Relaxed structures from a DFT study of these cases:
- In in place of one Rh atom 0.5 Å below the Si-terminated MnP-type RhSi(011) surface; axes b < a < c
- In in place of one Rh atom 0.8 Å below the Si-terminated MnP-type RhSi(011) surface; axes b < a < c
- In in place of one Rh atom 3.3 Å below the Si-terminated MnP-type RhSi(011) surface; axes b < a < c

They can include metastable forms, forms that only their symmetry keeps from distorting, and reference structures, such as a clean host or a free molecule. Many lattices were held, and may come from another functional. Learned potentials proposed many of the starting structures, and made any amorphous part.

A slab (1 In, 31 Rh and 32 Si atoms), relaxed in rev-vdW-DF2 with the first 20 atoms held:
64
Lattice="9.0261 0 0 -2.1576 8.7645 0 0 0 23.6" pbc="T T F"
Si 0.008 1.305 5.5
Si 6.682 4.062 5.5
Si 3.442 5.688 5.5
Si 1.09 8.444 5.5
Rh -0.078 3.615 6.226
Rh 4.418 3.594 6.226
Rh -1.174 7.976 6.226
Rh 3.356 7.998 6.226
Rh 2.271 1.739 6.491
Rh 6.801 1.761 6.491
Rh 1.209 6.143 6.491
Rh 5.705 6.121 6.491
Si 4.537 1.292 7.217
Si 2.185 4.05 7.217
Si -1.054 5.675 7.217
Si 5.619 8.432 7.217
Si 1.077 0.468 8.293
Si 7.751 3.225 8.293
Si 4.511 4.85 8.293
Si 2.159 7.607 8.293
Rh -0.094 7.12 9.049
Rh 4.452 7.151 9.045
Rh 5.501 2.735 9.062
Rh 1.019 2.763 9.068
Rh 3.351 0.876 9.282
Rh 7.895 0.923 9.288
Rh 2.304 5.299 9.281
Rh 6.781 5.264 9.271
Si 5.635 0.44 9.995
Si 3.268 3.187 10.005
Si 0.034 4.825 10.002
Si 6.703 7.572 10.002
Si -0.182 2.37 11.119
Si 5.609 4 11.107
Si 3.254 6.748 11.096
Si 0.013 8.38 11.108
Rh 2.077 1.926 11.844
Rh 6.571 1.911 11.841
Rh 0.98 6.276 11.811
Rh 5.523 6.298 11.833
Rh 4.441 0.034 12.024
Rh 8.957 0.066 12.043
Rh 7.868 4.43 12.053
Rh 3.364 4.452 12.051
Si 4.348 2.351 12.81
Si 1.118 3.999 12.832
Si -1.243 6.735 12.8
Si 4.54 8.356 12.8
Si 6.867 3.094 13.941
Si 4.389 5.729 13.917
Si 0.956 1.372 13.98
Si 1.224 7.463 13.953
Rh 3.356 1.082 14.509
Rh 7.713 0.916 14.607
Rh 6.683 5.356 14.641
Rh 2.198 5.263 14.685
Rh -1.056 7.881 14.843
Rh 3.422 7.881 14.816
Rh 0.023 3.498 14.851
Si 2.318 3.017 15.324
Si 5.686 7.412 15.338
Si 5.497 1.415 15.396
Si -0.051 5.806 15.365
In 4.892 4.004 16.353

A slab (1 In, 31 Rh and 32 Si atoms), relaxed in rev-vdW-DF2 with the first 20 atoms held:
64
Lattice="9.0261 0 0 -2.1576 8.7645 0 0 0 23.6" pbc="T T F"
Si 0.008 1.305 5.5
Si 6.682 4.062 5.5
Si 3.442 5.688 5.5
Si 1.09 8.444 5.5
Rh -0.078 3.615 6.226
Rh 4.418 3.594 6.226
Rh -1.174 7.976 6.226
Rh 3.356 7.998 6.226
Rh 2.271 1.739 6.491
Rh 6.801 1.761 6.491
Rh 1.209 6.143 6.491
Rh 5.705 6.121 6.491
Si 4.537 1.292 7.217
Si 2.185 4.05 7.217
Si -1.054 5.675 7.217
Si 5.619 8.432 7.217
Si 1.077 0.468 8.293
Si 7.751 3.225 8.293
Si 4.511 4.85 8.293
Si 2.159 7.607 8.293
Rh -0.094 7.119 9.039
Rh 5.503 2.735 9.064
Rh 1.018 2.766 9.062
Rh 4.452 7.15 9.052
Rh 3.348 0.879 9.271
Rh 7.898 0.921 9.284
Rh 2.309 5.295 9.288
Rh 6.779 5.263 9.273
Si 5.633 0.444 9.996
Si 3.266 3.184 10.002
Si 0.03 4.822 9.99
Si 6.705 7.574 10.005
Si -0.186 2.375 11.117
Si 5.609 3.997 11.112
Si 3.245 6.748 11.102
Si 0.005 8.386 11.097
Rh 2.078 1.934 11.821
Rh 6.575 1.907 11.842
Rh 0.975 6.288 11.79
Rh 5.514 6.308 11.816
Rh 4.436 0.043 12.027
Rh 7.86 4.435 12.038
Rh 8.968 0.066 12.052
Rh 3.349 4.473 12.074
Si 4.337 2.355 12.795
Si 1.109 4.039 12.809
Si -1.246 6.715 12.798
Si 4.536 8.363 12.791
Si 4.333 5.797 13.923
Si 1.221 7.466 13.902
Si 0.926 1.433 13.954
Si 6.803 3.139 13.96
Rh 3.279 1.034 14.55
Rh 7.692 0.933 14.575
Rh 6.7 5.426 14.599
Rh 0.046 3.629 14.827
Rh 4.446 3.587 14.827
Rh -1.038 7.911 14.8
Rh 3.378 7.864 14.848
Si 5.48 1.465 15.331
Si 5.689 7.445 15.312
Si 2.237 3.004 15.378
Si -0.197 5.836 15.562
In 2.596 5.663 16.396

A slab (1 In, 31 Rh and 32 Si atoms), relaxed in rev-vdW-DF2 with the first 20 atoms held:
64
Lattice="9.0261 0 0 -2.1576 8.7645 0 0 0 23.6" pbc="T T F"
Si 0.008 1.305 5.5
Si 6.682 4.062 5.5
Si 3.442 5.688 5.5
Si 1.09 8.444 5.5
Rh -0.078 3.615 6.226
Rh 4.418 3.594 6.226
Rh -1.174 7.976 6.226
Rh 3.356 7.998 6.226
Rh 2.271 1.739 6.491
Rh 6.801 1.761 6.491
Rh 1.209 6.143 6.491
Rh 5.705 6.121 6.491
Si 4.537 1.292 7.217
Si 2.185 4.05 7.217
Si -1.054 5.675 7.217
Si 5.619 8.432 7.217
Si 1.077 0.468 8.293
Si 7.751 3.225 8.293
Si 4.511 4.85 8.293
Si 2.159 7.607 8.293
Rh 1.006 2.771 9.019
Rh -0.081 7.104 9.014
Rh 5.501 2.747 9.055
Rh 4.424 7.17 9.07
Rh 3.35 0.886 9.287
Rh 7.912 0.907 9.3
Rh 2.309 5.283 9.254
Rh 6.788 5.259 9.301
Si 5.647 0.488 10.034
Si 0.056 4.802 10.035
Si 3.259 3.179 10.082
Si 6.711 7.566 10.062
Si 0.048 8.292 11.036
Si -0.032 2.275 11.142
Si 5.715 3.9 11.141
Si 3.424 6.512 11.087
Rh 1.127 6.147 11.832
Rh 6.634 1.714 11.941
Rh 2.294 1.789 11.997
Rh 5.667 6.218 11.967
Rh -1.052 4.306 12.105
Rh 3.476 4.369 12.179
Rh -2.039 8.76 12.153
In 2.117 8.462 12.762
Si 1.226 3.905 12.878
Si -1.031 6.661 12.86
Si 4.495 2.398 12.97
Si 4.83 8.263 12.957
Si 6.95 3.043 14.041
Si 1.146 1.357 14.103
Si 4.494 5.752 14.07
Rh 6.83 5.378 14.606
Rh 7.888 0.865 14.704
Rh 2.244 5.334 14.728
Rh 3.422 1.028 14.949
Rh 0.153 3.433 14.907
Rh -0.896 7.879 14.945
Rh 4.689 3.511 15.006
Rh 3.632 7.839 15.066
Si -0.025 5.695 15.299
Si 5.742 1.449 15.52
Si 2.4 3.097 15.544
Si 5.905 7.365 15.512
Si 1.394 7.538 15.607

A slab (1 In, 31 Rh and 32 Si atoms), relaxed in rev-vdW-DF2 with the first 20 atoms held:
64
Lattice="9.0261 0 0 -2.1576 8.7645 0 0 0 23.6" pbc="T T F"
Si 0.008 1.305 5.5
Si 6.682 4.062 5.5
Si 3.442 5.688 5.5
Si 1.09 8.444 5.5
Rh -0.078 3.615 6.226
Rh 4.418 3.594 6.226
Rh -1.174 7.976 6.226
Rh 3.356 7.998 6.226
Rh 2.271 1.739 6.491
Rh 6.801 1.761 6.491
Rh 1.209 6.143 6.491
Rh 5.705 6.121 6.491
Si 4.537 1.292 7.217
Si 2.185 4.05 7.217
Si -1.054 5.675 7.217
Si 5.619 8.432 7.217
Si 1.077 0.468 8.293
Si 7.751 3.225 8.293
Si 4.511 4.85 8.293
Si 2.159 7.607 8.293
Rh 5.498 2.755 9.045
Rh -0.092 7.107 9.009
Rh 4.438 7.164 9.024
Rh 1.017 2.767 9.053
Rh 3.362 0.869 9.306
Rh 7.933 0.914 9.302
Rh 2.299 5.295 9.29
Rh 6.781 5.256 9.297
Si 5.702 0.496 9.904
Si 3.264 3.171 10.068
Si 0.045 4.818 10.082
Si 6.684 7.539 10.055
Si 3.465 6.512 11.076
Si -0.039 8.237 11.056
Si -0.056 2.288 11.17
Si 5.739 3.874 11.156
Rh 6.65 1.738 11.988
Rh 2.233 1.802 11.974
Rh 5.661 6.175 12.013
Rh 1.158 6.264 11.979
Rh 3.445 4.375 12.128
Rh -2.1 8.747 12.124
In 4.427 0.013 12.228
Rh -1.015 4.326 12.168
Si 1.218 3.877 12.951
Si -1.076 6.656 12.959
Si 4.835 8.197 13.027
Si 4.493 2.501 13.055
Si 1.155 1.225 14.107
Si 7.009 2.949 14.133
Si 4.564 5.579 14.139
Si 1.35 7.262 14.314
Rh 3.514 0.88 14.714
Rh 6.916 5.256 14.749
Rh 7.926 0.747 14.778
Rh 2.32 5.127 14.785
Rh 0.201 3.318 15.011
Rh 3.615 7.715 14.992
Rh -0.872 7.755 15.043
Rh 4.756 3.382 15.166
Si 5.736 1.263 15.522
Si 2.466 2.863 15.521
Si 5.889 7.242 15.525
Si 0.078 5.601 15.569
